Relaxed structures from a DFT study of the reaction Ga(CH3)3(g) → Ga(CH3)2* + CH3* (dissociative adsorption) at the two atoms of the upper terrace's last dimer (bare Si and bare Si) on otherwise H-covered Si(001)-2×1 with rebonded SB steps

They can include metastable forms and reference structures, such as a clean host or a free molecule. Learned potentials proposed many of the starting structures, and made any amorphous part.

A slab (C3GaH99Si204), relaxed in r2SCAN+rVV10 with the first 128 atoms held:
307
Lattice="15.3748 0 0 0 30.7495 0 0 0 27.5" pbc="T T F"
H 1.922 0.789 6
H 5.766 0.789 6
H 9.609 0.789 6
H 13.453 0.789 6
H 1.922 3.055 6
H 5.766 3.055 6
H 9.609 3.055 6
H 13.453 3.055 6
H 1.922 4.633 6
H 5.766 4.633 6
H 9.609 4.633 6
H 13.453 4.633 6
H 1.922 6.899 6
H 5.766 6.899 6
H 9.609 6.899 6
H 13.453 6.899 6
H 1.922 8.476 6
H 5.766 8.476 6
H 9.609 8.476 6
H 13.453 8.476 6
H 1.922 10.742 6
H 5.766 10.742 6
H 9.609 10.742 6
H 13.453 10.742 6
H 1.922 12.32 6
H 5.766 12.32 6
H 9.609 12.32 6
H 13.453 12.32 6
H 1.922 14.586 6
H 5.766 14.586 6
H 9.609 14.586 6
H 13.453 14.586 6
H 1.922 16.164 6
H 5.766 16.164 6
H 9.609 16.164 6
H 13.453 16.164 6
H 1.922 18.43 6
H 5.766 18.43 6
H 9.609 18.43 6
H 13.453 18.43 6
H 1.922 20.007 6
H 5.766 20.007 6
H 9.609 20.007 6
H 13.453 20.007 6
H 1.922 22.273 6
H 5.766 22.273 6
H 9.609 22.273 6
H 13.453 22.273 6
H 1.922 23.851 6
H 5.766 23.851 6
H 9.609 23.851 6
H 13.453 23.851 6
H 1.922 26.117 6
H 5.766 26.117 6
H 9.609 26.117 6
H 13.453 26.117 6
H 1.922 27.695 6
H 5.766 27.695 6
H 9.609 27.695 6
H 13.453 27.695 6
H 1.922 29.961 6
H 5.766 29.961 6
H 9.609 29.961 6
H 13.453 29.961 6
Si 1.922 1.922 6.968
Si 5.766 1.922 6.968
Si 9.609 1.922 6.968
Si 13.453 1.922 6.968
Si 1.922 5.766 6.968
Si 5.766 5.766 6.968
Si 9.609 5.766 6.968
Si 13.453 5.766 6.968
Si 1.922 9.609 6.968
Si 5.766 9.609 6.968
Si 9.609 9.609 6.968
Si 13.453 9.609 6.968
Si 1.922 13.453 6.968
Si 5.766 13.453 6.968
Si 9.609 13.453 6.968
Si 13.453 13.453 6.968
Si 1.922 17.297 6.968
Si 5.766 17.297 6.968
Si 9.609 17.297 6.968
Si 13.453 17.297 6.968
Si 1.922 21.14 6.968
Si 5.766 21.14 6.968
Si 9.609 21.14 6.968
Si 13.453 21.14 6.968
Si 1.922 24.984 6.968
Si 5.766 24.984 6.968
Si 9.609 24.984 6.968
Si 13.453 24.984 6.968
Si 1.922 28.828 6.968
Si 5.766 28.828 6.968
Si 9.609 28.828 6.968
Si 13.453 28.828 6.968
Si 0 1.922 8.327
Si 3.844 1.922 8.327
Si 7.687 1.922 8.327
Si 11.531 1.922 8.327
Si 0 5.766 8.327
Si 3.844 5.766 8.327
Si 7.687 5.766 8.327
Si 11.531 5.766 8.327
Si 0 9.609 8.327
Si 3.844 9.609 8.327
Si 7.687 9.609 8.327
Si 11.531 9.609 8.327
Si 0 13.453 8.327
Si 3.844 13.453 8.327
Si 7.687 13.453 8.327
Si 11.531 13.453 8.327
Si 0 17.297 8.327
Si 3.844 17.297 8.327
Si 7.687 17.297 8.327
Si 11.531 17.297 8.327
Si 0 21.14 8.327
Si 3.844 21.14 8.327
Si 7.687 21.14 8.327
Si 11.531 21.14 8.327
Si 0 24.984 8.327
Si 3.844 24.984 8.327
Si 7.687 24.984 8.327
Si 11.531 24.984 8.327
Si 0 28.828 8.327
Si 3.844 28.828 8.327
Si 7.687 28.828 8.327
Si 11.531 28.828 8.327
Si 0 3.843 9.63
Si 3.843 3.844 9.629
Si 7.687 3.843 9.63
Si 11.53 3.844 9.63
Si 3.871 11.526 9.615
Si 7.681 11.53 9.622
Si 11.565 11.524 9.611
Si 15.366 11.525 9.615
Si 3.863 26.911 9.616
Si 7.667 26.911 9.615
Si 11.55 26.911 9.616
Si 15.355 26.911 9.616
Si 3.867 15.381 9.67
Si 7.657 15.38 9.669
Si 11.549 15.378 9.675
Si 15.348 15.379 9.671
Si 3.877 19.219 9.711
Si 7.652 19.22 9.708
Si 11.566 19.221 9.707
Si 15.345 19.22 9.709
Si 3.867 23.057 9.668
Si 7.661 23.057 9.669
Si 11.555 23.057 9.669
Si 15.349 23.056 9.67
Si 0.001 7.716 9.792
Si 3.845 7.717 9.794
Si 7.68 7.716 9.791
Si 11.531 7.717 9.793
Si 3.845 30.719 9.794
Si 7.685 30.719 9.794
Si 11.533 30.719 9.795
Si 15.373 30.719 9.795
Si 1.922 3.843 10.944
Si 5.765 3.843 10.944
Si 9.608 3.843 10.944
Si 13.453 3.841 10.943
Si 1.93 11.496 10.87
Si 9.636 11.502 10.87
Si 1.921 26.94 10.869
Si 9.609 26.943 10.869
Si 5.772 11.576 10.96
Si 13.464 11.572 10.955
Si 1.92 15.381 10.956
Si 9.597 15.387 10.963
Si 1.923 19.218 11.007
Si 9.609 19.234 10.995
Si 1.921 23.056 10.953
Si 9.608 23.062 10.952
Si 5.765 26.858 10.957
Si 13.452 26.857 10.958
Si 5.762 15.43 11.078
Si 13.447 15.426 11.077
Si 5.764 23.011 11.072
Si 13.452 23.009 11.074
Si 1.922 7.756 11.234
Si 5.763 7.776 11.246
Si 9.602 7.752 11.227
Si 13.456 7.767 11.237
Si 5.765 19.22 11.175
Si 13.456 19.225 11.168
Si 1.922 30.679 11.234
Si 5.765 30.659 11.245
Si 9.609 30.68 11.234
Si 13.453 30.659 11.245
Si 1.927 13.392 12.163
Si 9.594 13.402 12.192
Si 1.921 25.043 12.161
Si 9.608 25.047 12.16
Si 5.763 13.467 12.337
Si 13.471 13.462 12.337
Si 1.923 17.27 12.306
Si 9.587 17.289 12.3
Si 1.921 21.168 12.305
Si 9.605 21.176 12.301
Si 5.765 24.968 12.338
Si 13.452 24.967 12.339
Si 1.922 2.009 12.429
Si 5.765 2.003 12.426
Si 9.609 2.01 12.428
Si 13.452 2.002 12.426
Si 1.922 5.676 12.429
Si 5.764 5.683 12.426
Si 9.607 5.676 12.429
Si 13.453 5.68 12.426
Si 1.925 9.847 12.525
Si 9.586 9.841 12.514
Si 13.465 17.28 12.548
Si 1.921 28.588 12.525
Si 9.609 28.591 12.525
Si 5.762 9.875 12.561
Si 13.465 9.864 12.55
Si 5.765 17.277 12.561
Si 5.764 21.168 12.555
Si 13.451 21.166 12.559
Si 5.765 28.558 12.559
Si 13.453 28.557 12.559
Si 3.845 2.638 13.642
Si 7.685 2.637 13.642
Si 11.532 2.638 13.641
Si 15.373 2.637 13.642
Si 3.845 5.049 13.643
Si 7.684 5.048 13.643
Si 11.531 5.05 13.641
Si 15.373 5.048 13.642
Si 11.51 13.037 13.574
Si 0.073 13.127 13.574
Si 3.782 13.134 13.572
Si 7.729 13.132 13.588
Si 0.062 25.303 13.567
Si 3.781 25.304 13.567
Si 7.749 25.306 13.566
Si 11.467 25.306 13.567
Si 0.027 10.628 13.738
Si 3.82 10.635 13.74
Si 7.696 10.637 13.746
Si 11.499 10.555 13.723
Si 0.023 27.802 13.737
Si 3.82 27.803 13.736
Si 7.711 27.804 13.736
Si 11.507 27.804 13.736
Si 0.119 17.182 13.808
Si 3.727 17.181 13.808
Si 7.795 17.175 13.819
Si 11.425 17.242 13.788
Si 0.115 21.257 13.805
Si 3.728 21.257 13.805
Si 7.799 21.261 13.802
Si 11.41 21.264 13.803
Si 10.582 15.055 14.422
Si 0.712 15.067 14.905
Si 3.134 15.068 14.908
Si 8.339 15.07 14.941
Si 0.711 23.37 14.901
Si 3.132 23.37 14.901
Si 8.396 23.373 14.899
Si 10.815 23.375 14.9
H -0.001 2.111 15.039
H 3.845 2.111 15.039
H 7.685 2.111 15.039
H 11.531 2.112 15.038
H 3.844 5.576 15.04
H 7.686 5.575 15.04
H 11.532 5.577 15.038
H 15.372 5.575 15.039
Si 0.717 19.221 14.984
Si 3.131 19.219 14.984
Si 8.378 19.226 14.989
Si 10.79 19.246 14.999
H 0.04 10.133 15.146
H 3.805 10.143 15.149
H 7.73 10.123 15.146
H 11.488 10.105 15.144
H 0.038 28.294 15.146
H 3.805 28.295 15.145
H 7.726 28.295 15.145
H 11.492 28.296 15.145
H 0.218 15.066 16.314
H 3.615 15.069 16.321
H 0.225 23.369 16.313
H 3.616 23.371 16.314
H 7.911 23.372 16.312
H 11.302 23.372 16.312
H 0.22 19.22 16.393
H 3.625 19.219 16.393
H 7.884 19.242 16.397
H 11.313 19.223 16.395
H 8.692 12.387 17.186
H 10.331 13.026 17.379
H 6.039 14.468 17.508
Ga 8.597 14.966 17.532
H 6.307 16.22 17.574
H 10.838 16.319 17.606
H 9.455 17.424 17.59
C 9.299 13.116 17.728
C 6.663 15.254 17.938
C 9.821 16.47 17.977
H 9.284 12.831 18.785
H 6.534 15.233 19.025
H 9.885 16.568 19.065
